Relaxed surfaces of CsIr5PtSc6Al2Te2 (P-4m2)

Miller indices refer to the conventional cell with roughly a = 4.4 Å, c = 18.9 Å. A slab's termination, or an adsorbate's site, needn't be the most stable one. Unless it was free, the lattice is the bulk crystal's, which may come from another functional.

A (001) slab (4 Al, 2 Cs, 10 Ir, 2 Pt, 12 Sc and 4 Te atoms), relaxed in r2SCAN:
34
Lattice="6.1574 0 0 0 6.1574 0 0 0 35.4012" pbc="T T F"
Cs 3.079 0 8.634
Te 0 0 10.64
Te 3.079 3.079 10.64
Sc 1.537 1.542 12.78
Sc 4.619 1.541 12.766
Sc 1.538 4.617 12.766
Sc 4.62 4.616 12.78
Ir 3.079 0 14.404
Ir 0 3.079 14.405
Ir 0 0 14.477
Ir 3.079 3.079 14.477
Al 1.54 1.539 16.033
Al 4.617 4.619 16.033
Sc 4.617 1.538 16.084
Sc 1.541 4.619 16.084
Ir 0 0 17.701
Pt 3.079 0 17.703
Pt 0 3.079 17.698
Ir 3.079 3.079 17.701
Sc 1.538 1.541 19.317
Sc 4.619 4.617 19.317
Al 4.619 1.54 19.368
Al 1.539 4.617 19.368
Ir 0 0 20.924
Ir 3.079 3.079 20.924
Ir 3.079 0 20.996
Ir 0 3.079 20.998
Sc 1.541 1.538 22.635
Sc 4.616 1.537 22.621
Sc 1.542 4.62 22.621
Sc 4.617 4.619 22.635
Te 0 0 24.761
Te 3.079 3.079 24.761
Cs 0 3.079 26.768
